Relaxed structures from a DFT study of AlCpI2 adsorbed on Al-terminated θ-CuAl2(001)

They can include metastable forms and reference structures, such as a clean host or a free molecule. Learned potentials proposed many of the starting structures, and made any amorphous part.

A slab (Al65C5Cu24H5I2), relaxed in rev-vdW-DF2 with the first 48 atoms held:
101
Lattice="12.0884 0 0 0 12.0884 0 0 0 25" pbc="T T F"
Al 3.979 0.957 6
Al 10.023 0.957 6
Al 0.957 2.065 6
Al 7.001 2.065 6
Al 5.088 3.979 6
Al 11.132 3.979 6
Al 2.065 5.088 6
Al 8.11 5.088 6
Al 3.979 7.001 6
Al 10.023 7.001 6
Al 0.957 8.11 6
Al 7.001 8.11 6
Al 5.088 10.023 6
Al 11.132 10.023 6
Al 2.065 11.132 6
Al 8.11 11.132 6
Cu 0 0 7.218
Cu 6.044 0 7.218
Cu 3.022 3.022 7.218
Cu 9.066 3.022 7.218
Cu 0 6.044 7.218
Cu 6.044 6.044 7.218
Cu 3.022 9.066 7.218
Cu 9.066 9.066 7.218
Al 2.065 0.957 8.435
Al 8.11 0.957 8.435
Al 5.088 2.065 8.435
Al 11.132 2.065 8.435
Al 0.957 3.979 8.435
Al 7.001 3.979 8.435
Al 3.979 5.088 8.435
Al 10.023 5.088 8.435
Al 2.065 7.001 8.435
Al 8.11 7.001 8.435
Al 5.088 8.11 8.435
Al 11.132 8.11 8.435
Al 0.957 10.023 8.435
Al 7.001 10.023 8.435
Al 3.979 11.132 8.435
Al 10.023 11.132 8.435
Cu 0 0 9.653
Cu 6.044 0 9.653
Cu 3.022 3.022 9.653
Cu 9.066 3.022 9.653
Cu 0 6.044 9.653
Cu 6.044 6.044 9.653
Cu 3.022 9.066 9.653
Cu 9.066 9.066 9.653
Al 3.971 0.93 10.768
Al 10.027 0.938 10.796
Al 0.954 2.074 10.833
Al 6.972 2.069 10.824
Al 5.084 3.966 10.825
Al 11.133 3.985 10.817
Al 2.054 5.094 10.817
Al 8.134 5.116 10.811
Al 3.94 6.972 10.775
Al 0.964 8.14 10.817
Al 7.001 8.124 10.833
Al 11.16 10.018 10.781
Al 8.127 11.137 10.806
Al 10.034 7.018 10.858
Al 5.083 10.047 10.874
Al 2.082 11.113 10.851
Cu 0.063 -0.001 12.133
Cu 3.001 3.047 12.126
Cu 9.047 3.024 12.121
Cu 6.056 6.029 12.099
Cu 0.016 6.095 12.146
Cu 3.037 9.087 12.091
Cu 9.059 9.046 12.169
Cu 6.025 12.061 12.16
Al 2.294 0.837 12.995
Al 8.206 0.893 13.049
Al 5.154 8.148 12.958
Al 11.322 8.342 13.043
Al 5.041 2.032 13.146
Al 11.133 2.075 13.108
Al 6.904 3.901 13.085
Al 0.881 3.958 13.102
Al 9.987 5.142 13.082
Al 3.905 5.181 13.083
Al 10.105 11.124 13.116
Al 8.091 6.947 13.245
Al 2.083 7.09 13.215
Al 7.126 10.148 13.243
Al 1.181 10.191 13.453
Al 4.08 10.939 13.55
Al 5.797 8.764 15.424
C 1.983 10.225 15.37
C 3.51 10.497 15.516
H 0.834 8.347 15.938
C 1.805 8.846 15.89
H 1.351 10.967 15.896
H 3.71 11.442 16.043
I 7.315 6.72 16.145
I 7.437 10.788 16.068
C 2.961 8.306 16.347
C 4.082 9.28 16.296
H 3.05 7.307 16.78
H 4.395 9.551 17.327

A slab (Al65C5Cu24H5I2), relaxed in rev-vdW-DF2 with the first 48 atoms held:
101
Lattice="12.0884 0 0 0 12.0884 0 0 0 25" pbc="T T F"
Al 3.979 0.957 6
Al 10.023 0.957 6
Al 0.957 2.065 6
Al 7.001 2.065 6
Al 5.088 3.979 6
Al 11.132 3.979 6
Al 2.065 5.088 6
Al 8.11 5.088 6
Al 3.979 7.001 6
Al 10.023 7.001 6
Al 0.957 8.11 6
Al 7.001 8.11 6
Al 5.088 10.023 6
Al 11.132 10.023 6
Al 2.065 11.132 6
Al 8.11 11.132 6
Cu 0 0 7.218
Cu 6.044 0 7.218
Cu 3.022 3.022 7.218
Cu 9.066 3.022 7.218
Cu 0 6.044 7.218
Cu 6.044 6.044 7.218
Cu 3.022 9.066 7.218
Cu 9.066 9.066 7.218
Al 2.065 0.957 8.435
Al 8.11 0.957 8.435
Al 5.088 2.065 8.435
Al 11.132 2.065 8.435
Al 0.957 3.979 8.435
Al 7.001 3.979 8.435
Al 3.979 5.088 8.435
Al 10.023 5.088 8.435
Al 2.065 7.001 8.435
Al 8.11 7.001 8.435
Al 5.088 8.11 8.435
Al 11.132 8.11 8.435
Al 0.957 10.023 8.435
Al 7.001 10.023 8.435
Al 3.979 11.132 8.435
Al 10.023 11.132 8.435
Cu 0 0 9.653
Cu 6.044 0 9.653
Cu 3.022 3.022 9.653
Cu 9.066 3.022 9.653
Cu 0 6.044 9.653
Cu 6.044 6.044 9.653
Cu 3.022 9.066 9.653
Cu 9.066 9.066 9.653
Al 3.957 0.923 10.779
Al 10.019 0.945 10.817
Al 0.958 2.086 10.821
Al 6.984 2.062 10.819
Al 5.082 3.96 10.834
Al 11.146 3.987 10.815
Al 2.067 5.109 10.786
Al 8.121 5.1 10.817
Al 3.95 6.994 10.789
Al 10.026 7.005 10.835
Al 6.975 8.125 10.789
Al 11.18 10.009 10.776
Al 2.06 11.118 10.846
Al 8.125 11.135 10.812
Al 0.985 8.119 10.856
Al 5.071 10.02 10.857
Cu 0.024 0.034 12.107
Cu 3.015 3.032 12.129
Cu 9.062 3.019 12.129
Cu 6.025 6.008 12.12
Cu 0.01 6.101 12.143
Cu 9.084 9.061 12.118
Cu 6.044 12.047 12.131
Cu 3.013 9.08 12.158
Al 2.205 0.86 13.043
Al 3.812 5.238 13.022
Al 11.271 8.306 13.034
Al 8.168 0.885 13.09
Al 5.068 2.013 13.127
Al 11.194 2.147 13.077
Al 6.925 3.884 13.081
Al 0.95 4.026 13.125
Al 9.982 5.137 13.1
Al 8.102 6.982 13.104
Al 5.093 8.075 13.103
Al 6.973 9.925 13.07
Al 10.06 11.137 13.089
Al 4.078 11.058 13.345
Al 1.967 7.131 13.396
Al 1.082 10.224 13.354
Al 1.539 10.53 15.87
I 4.535 10.563 15.995
H 10.602 11.65 16.047
H 0.461 1.423 16.1
I 1.673 7.405 16.062
C 11.522 11.594 16.628
C 0.458 0.485 16.653
C 11.927 10.502 17.428
C 1.506 0.011 17.481
H 11.374 9.58 17.589
H 2.434 0.529 17.705
C 1.131 10.803 17.967
H 1.702 10.185 18.656

A slab (Al65C5Cu24H5I2), relaxed in rev-vdW-DF2 with the first 48 atoms held:
101
Lattice="12.0884 0 0 0 12.0884 0 0 0 25" pbc="T T F"
Al 3.979 0.957 6
Al 10.023 0.957 6
Al 0.957 2.065 6
Al 7.001 2.065 6
Al 5.088 3.979 6
Al 11.132 3.979 6
Al 2.065 5.088 6
Al 8.11 5.088 6
Al 3.979 7.001 6
Al 10.023 7.001 6
Al 0.957 8.11 6
Al 7.001 8.11 6
Al 5.088 10.023 6
Al 11.132 10.023 6
Al 2.065 11.132 6
Al 8.11 11.132 6
Cu 0 0 7.218
Cu 6.044 0 7.218
Cu 3.022 3.022 7.218
Cu 9.066 3.022 7.218
Cu 0 6.044 7.218
Cu 6.044 6.044 7.218
Cu 3.022 9.066 7.218
Cu 9.066 9.066 7.218
Al 2.065 0.957 8.435
Al 8.11 0.957 8.435
Al 5.088 2.065 8.435
Al 11.132 2.065 8.435
Al 0.957 3.979 8.435
Al 7.001 3.979 8.435
Al 3.979 5.088 8.435
Al 10.023 5.088 8.435
Al 2.065 7.001 8.435
Al 8.11 7.001 8.435
Al 5.088 8.11 8.435
Al 11.132 8.11 8.435
Al 0.957 10.023 8.435
Al 7.001 10.023 8.435
Al 3.979 11.132 8.435
Al 10.023 11.132 8.435
Cu 0 0 9.653
Cu 6.044 0 9.653
Cu 3.022 3.022 9.653
Cu 9.066 3.022 9.653
Cu 0 6.044 9.653
Cu 6.044 6.044 9.653
Cu 3.022 9.066 9.653
Cu 9.066 9.066 9.653
Al 3.983 0.959 10.835
Al 10.011 0.953 10.817
Al 0.965 2.079 10.815
Al 6.987 2.114 10.775
Al 11.152 3.98 10.821
Al 2.087 5.09 10.786
Al 8.095 5.082 10.846
Al 3.972 6.973 10.788
Al 9.989 6.979 10.779
Al 0.938 8.105 10.834
Al 5.102 9.997 10.789
Al 11.129 10.006 10.82
Al 2.078 11.143 10.817
Al 8.113 11.147 10.812
Al 5.097 4.007 10.856
Al 6.998 8.093 10.857
Cu 6.039 0.018 12.118
Cu 3.079 3.032 12.143
Cu 9.1 3.047 12.107
Cu 0.01 6.038 12.129
Cu 2.986 9.047 12.12
Cu 9.025 9.067 12.131
Cu 12.085 12.084 12.129
Cu 6.058 6.036 12.158
Al 5.284 2.205 13.034
Al 9.926 5.228 13.043
Al 2.216 6.834 13.021
Al 2.115 0.916 13.1
Al 8.114 0.995 13.089
Al 11.213 2.127 13.076
Al 1.004 3.972 13.125
Al 5.053 8.116 13.103
Al 11.08 8.091 13.127
Al 0.862 9.948 13.082
Al 6.903 9.996 13.07
Al 3.96 11.124 13.104
Al 9.951 11.19 13.09
Al 8.036 7.101 13.345
Al 7.202 4.105 13.354
Al 4.11 4.989 13.396
Al 7.511 4.568 15.869
H 8.621 1.54 16.049
I 7.541 7.561 15.995
H 10.491 3.48 16.094
I 4.384 4.698 16.062
C 8.571 2.46 16.628
C 9.554 3.481 16.649
C 7.481 2.872 17.43
C 9.086 4.533 17.476
H 6.558 2.322 17.595
H 9.607 5.46 17.697
C 7.788 4.164 17.966
H 7.174 4.739 18.655

A slab (Al65C5Cu24H5I2), relaxed in rev-vdW-DF2 with the first 48 atoms held:
101
Lattice="12.0884 0 0 0 12.0884 0 0 0 25" pbc="T T F"
Al 3.979 0.957 6
Al 10.023 0.957 6
Al 0.957 2.065 6
Al 7.001 2.065 6
Al 5.088 3.979 6
Al 11.132 3.979 6
Al 2.065 5.088 6
Al 8.11 5.088 6
Al 3.979 7.001 6
Al 10.023 7.001 6
Al 0.957 8.11 6
Al 7.001 8.11 6
Al 5.088 10.023 6
Al 11.132 10.023 6
Al 2.065 11.132 6
Al 8.11 11.132 6
Cu 0 0 7.218
Cu 6.044 0 7.218
Cu 3.022 3.022 7.218
Cu 9.066 3.022 7.218
Cu 0 6.044 7.218
Cu 6.044 6.044 7.218
Cu 3.022 9.066 7.218
Cu 9.066 9.066 7.218
Al 2.065 0.957 8.435
Al 8.11 0.957 8.435
Al 5.088 2.065 8.435
Al 11.132 2.065 8.435
Al 0.957 3.979 8.435
Al 7.001 3.979 8.435
Al 3.979 5.088 8.435
Al 10.023 5.088 8.435
Al 2.065 7.001 8.435
Al 8.11 7.001 8.435
Al 5.088 8.11 8.435
Al 11.132 8.11 8.435
Al 0.957 10.023 8.435
Al 7.001 10.023 8.435
Al 3.979 11.132 8.435
Al 10.023 11.132 8.435
Cu 0 0 9.653
Cu 6.044 0 9.653
Cu 3.022 3.022 9.653
Cu 9.066 3.022 9.653
Cu 0 6.044 9.653
Cu 6.044 6.044 9.653
Cu 3.022 9.066 9.653
Cu 9.066 9.066 9.653
Al 3.977 0.935 10.786
Al 10.011 0.944 10.816
Al 0.962 2.084 10.834
Al 6.987 2.058 10.815
Al 5.086 3.958 10.821
Al 11.149 3.982 10.819
Al 2.087 5.122 10.779
Al 8.114 5.1 10.817
Al 3.985 7.015 10.846
Al 10.008 6.997 10.812
Al 6.953 8.124 10.776
Al 11.158 10.008 10.789
Al 2.094 11.139 10.789
Al 8.107 11.127 10.835
Al 0.973 8.112 10.858
Al 5.06 10.013 10.855
Cu 0.019 0.035 12.12
Cu 3.029 3.013 12.129
Cu 9.071 3.025 12.128
Cu 6.02 6.011 12.107
Cu 0.001 6.085 12.131
Cu 9.049 9.071 12.118
Cu 6.035 12.032 12.143
Cu 3.031 9.052 12.158
Al 2.232 0.807 13.021
Al 3.838 5.185 13.043
Al 6.861 9.826 13.034
Al 8.151 0.907 13.1
Al 5.094 2.019 13.125
Al 11.207 2.16 13.081
Al 6.94 3.897 13.076
Al 0.975 4.03 13.127
Al 9.966 5.158 13.091
Al 8.073 6.994 13.089
Al 11.159 8.207 13.071
Al 0.951 10.057 13.103
Al 10.031 11.15 13.104
Al 1.966 7.075 13.348
Al 4.962 7.907 13.355
Al 4.077 11.002 13.394
Al 4.515 7.622 15.876
I 1.515 7.561 15.999
H 5.683 4.661 16.076
H 7.571 6.584 16.084
I 4.359 10.73 16.063
C 5.648 5.59 16.644
C 6.64 6.601 16.649
C 4.572 6.017 17.459
C 6.187 7.668 17.459
H 6.709 8.603 17.645
H 3.656 5.468 17.659
C 4.896 7.318 17.972
H 4.295 7.905 18.662

A slab (Al65C5Cu24H5I2), relaxed in rev-vdW-DF2 with the first 48 atoms held:
101
Lattice="12.0884 0 0 0 12.0884 0 0 0 25" pbc="T T F"
Al 3.979 0.957 6
Al 10.023 0.957 6
Al 0.957 2.065 6
Al 7.001 2.065 6
Al 5.088 3.979 6
Al 11.132 3.979 6
Al 2.065 5.088 6
Al 8.11 5.088 6
Al 3.979 7.001 6
Al 10.023 7.001 6
Al 0.957 8.11 6
Al 7.001 8.11 6
Al 5.088 10.023 6
Al 11.132 10.023 6
Al 2.065 11.132 6
Al 8.11 11.132 6
Cu 0 0 7.218
Cu 6.044 0 7.218
Cu 3.022 3.022 7.218
Cu 9.066 3.022 7.218
Cu 0 6.044 7.218
Cu 6.044 6.044 7.218
Cu 3.022 9.066 7.218
Cu 9.066 9.066 7.218
Al 2.065 0.957 8.435
Al 8.11 0.957 8.435
Al 5.088 2.065 8.435
Al 11.132 2.065 8.435
Al 0.957 3.979 8.435
Al 7.001 3.979 8.435
Al 3.979 5.088 8.435
Al 10.023 5.088 8.435
Al 2.065 7.001 8.435
Al 8.11 7.001 8.435
Al 5.088 8.11 8.435
Al 11.132 8.11 8.435
Al 0.957 10.023 8.435
Al 7.001 10.023 8.435
Al 3.979 11.132 8.435
Al 10.023 11.132 8.435
Cu 0 0 9.653
Cu 6.044 0 9.653
Cu 3.022 3.022 9.653
Cu 9.066 3.022 9.653
Cu 0 6.044 9.653
Cu 6.044 6.044 9.653
Cu 3.022 9.066 9.653
Cu 9.066 9.066 9.653
Al 3.985 0.971 10.845
Al 10.008 0.953 10.813
Al 6.954 2.078 10.779
Al 11.157 3.963 10.79
Al 2.094 5.094 10.79
Al 8.106 5.082 10.836
Al 3.976 6.979 10.786
Al 10.01 6.987 10.816
Al 0.961 8.128 10.833
Al 6.986 8.101 10.814
Al 5.086 10.003 10.82
Al 11.149 10.025 10.819
Al 8.114 11.145 10.817
Al 2.087 11.166 10.78
Al 0.973 2.067 10.858
Al 5.061 3.967 10.853
Cu 0.002 0.04 12.131
Cu 9.047 3.026 12.12
Cu 6.034 5.988 12.143
Cu 0.018 6.079 12.119
Cu 3.028 9.057 12.128
Cu 9.071 9.069 12.127
Cu 6.02 12.056 12.108
Cu 3.03 3.007 12.157
Al 6.859 3.783 13.034
Al 2.228 6.854 13.021
Al 3.839 11.228 13.041
Al 8.074 0.947 13.094
Al 11.158 2.16 13.073
Al 0.948 4.01 13.102
Al 10.029 5.106 13.103
Al 8.15 6.952 13.099
Al 5.09 8.061 13.126
Al 11.205 8.202 13.081
Al 6.938 9.937 13.069
Al 0.973 10.072 13.125
Al 9.968 11.2 13.091
Al 1.966 1.03 13.349
Al 4.958 1.862 13.357
Al 4.072 4.959 13.386
Al 4.523 1.615 15.883
H 6.063 10.896 15.935
I 1.51 1.481 16
I 4.309 4.688 16.064
H 7.646 0.966 16.259
C 5.855 11.751 16.576
C 6.685 0.799 16.743
C 4.67 11.95 17.322
H 3.827 11.267 17.389
C 6.024 1.711 17.6
H 6.393 2.684 17.914
C 4.764 1.139 17.969
H 4.035 1.571 18.65

A slab (Al65C5Cu24H5I2), relaxed in rev-vdW-DF2 with the first 48 atoms held:
101
Lattice="12.0884 0 0 0 12.0884 0 0 0 25" pbc="T T F"
Al 3.979 0.957 6
Al 10.023 0.957 6
Al 0.957 2.065 6
Al 7.001 2.065 6
Al 5.088 3.979 6
Al 11.132 3.979 6
Al 2.065 5.088 6
Al 8.11 5.088 6
Al 3.979 7.001 6
Al 10.023 7.001 6
Al 0.957 8.11 6
Al 7.001 8.11 6
Al 5.088 10.023 6
Al 11.132 10.023 6
Al 2.065 11.132 6
Al 8.11 11.132 6
Cu 0 0 7.218
Cu 6.044 0 7.218
Cu 3.022 3.022 7.218
Cu 9.066 3.022 7.218
Cu 0 6.044 7.218
Cu 6.044 6.044 7.218
Cu 3.022 9.066 7.218
Cu 9.066 9.066 7.218
Al 2.065 0.957 8.435
Al 8.11 0.957 8.435
Al 5.088 2.065 8.435
Al 11.132 2.065 8.435
Al 0.957 3.979 8.435
Al 7.001 3.979 8.435
Al 3.979 5.088 8.435
Al 10.023 5.088 8.435
Al 2.065 7.001 8.435
Al 8.11 7.001 8.435
Al 5.088 8.11 8.435
Al 11.132 8.11 8.435
Al 0.957 10.023 8.435
Al 7.001 10.023 8.435
Al 3.979 11.132 8.435
Al 10.023 11.132 8.435
Cu 0 0 9.653
Cu 6.044 0 9.653
Cu 3.022 3.022 9.653
Cu 9.066 3.022 9.653
Cu 0 6.044 9.653
Cu 6.044 6.044 9.653
Cu 3.022 9.066 9.653
Cu 9.066 9.066 9.653
Al 9.998 0.936 10.818
Al 3.988 0.955 10.849
Al 0.94 2.083 10.805
Al 6.981 2.084 10.802
Al 5.103 3.971 10.801
Al 2.086 5.113 10.817
Al 8.104 5.106 10.831
Al 3.994 7.012 10.821
Al 10.004 7.007 10.831
Al 0.938 8.129 10.802
Al 5.136 9.974 10.819
Al 11.139 10.008 10.801
Al 2.067 11.123 10.848
Al 8.099 11.116 10.821
Al 11.121 3.989 10.851
Al 6.992 8.118 10.895
Cu 6.076 0.015 12.108
Cu 3.044 3.022 12.134
Cu 9.06 3.045 12.134
Cu 6.043 6.07 12.126
Cu 12.067 6.05 12.134
Cu 3.007 9.036 12.108
Cu 9.041 9.069 12.125
Cu 0.001 12.067 12.134
Al 3.945 11.166 12.932
Al 2.055 0.968 13.085
Al 8.16 0.951 13.09
Al 11.16 2.094 13.102
Al 6.889 3.893 13.068
Al 0.93 3.951 13.102
Al 3.97 5.084 13.106
Al 9.881 5.23 13.089
Al 2.071 6.951 13.09
Al 11.217 8.221 13.067
Al 10.028 11.141 13.106
Al 5.056 2.005 13.316
Al 8.031 7.08 13.271
Al 1.017 10.055 13.316
Al 4.851 7.915 13.357
Al 7.202 10.264 13.361
C 5.361 8.065 15.38
C 7.05 9.752 15.383
Al 4.25 10.864 15.391
C 6.702 7.436 15.505
C 7.676 8.408 15.507
H 6.871 6.364 15.639
H 8.747 8.237 15.642
H 4.554 7.517 15.889
C 5.611 9.503 15.898
H 7.6 10.556 15.896
I 4.867 1.263 16.167
I 1.763 10.25 16.167
H 5.665 9.446 17.01
